Relaxed surfaces of GdIr3B2 (P6/mmm)

Miller indices refer to the conventional cell with roughly a = 5.5 Å, c = 3.1 Å. A slab's termination, or an adsorbate's site, needn't be the most stable one. Unless it was free, the lattice is the bulk crystal's, which may come from another functional.

A (10-10) slab (4 B, 2 Gd and 6 Ir atoms, net moment 14.7 μB), relaxed in RPBE with the first 6 atoms held:
12
Lattice="3.1602 0 0 0 5.5112 0 0 0 23.3347" pbc="T T F"
Ir 1.58 2.756 6.417
Gd 0 0 6.618
B 0 2.756 7.798
Ir 1.58 1.378 8.826
Ir 1.58 4.133 8.826
B 0 0 9.622
Gd 0 2.756 11.15
Ir 1.58 0 11.215
B 0 0 12.818
Ir 1.58 1.403 13.565
Ir 1.58 4.109 13.565
B 0 2.756 13.879

A (10-10) slab with S added as an adsorbate (8 B, 4 Gd, 12 Ir and 1 S atoms, net moment 28.6 μB), relaxed in RPBE with the first 12 atoms held:
25
Lattice="-6.3204 0 0 -3.1602 -5.5112 0 0 0 23.3347" pbc="T T F"
B -6.32 -2.756 6.921
B -3.16 -2.756 6.921
Ir -7.9 -4.109 7.257
Ir -4.74 -4.109 7.257
Ir -4.74 -1.402 7.257
Ir -1.58 -1.402 7.257
B -3.16 0 8.013
B 0 0 8.013
Gd -6.32 -2.756 9.622
Gd -3.16 -2.756 9.622
Ir -4.74 0 9.622
Ir -1.58 0 9.622
B -3.16 -0.018 11.249
B -3.16 -5.456 11.262
Ir -7.883 -4.118 11.982
Ir -4.758 -4.118 11.982
Ir -4.781 -1.375 12.006
Ir -1.54 -1.375 12.006
B -3.16 -2.718 12.793
B -6.32 -2.712 13.094
Gd -6.32 -5.397 14.166
Gd -6.32 -0.099 14.295
Ir -4.584 -2.779 14.383
Ir -1.737 -2.779 14.383
S -3.16 -3.16 16.198
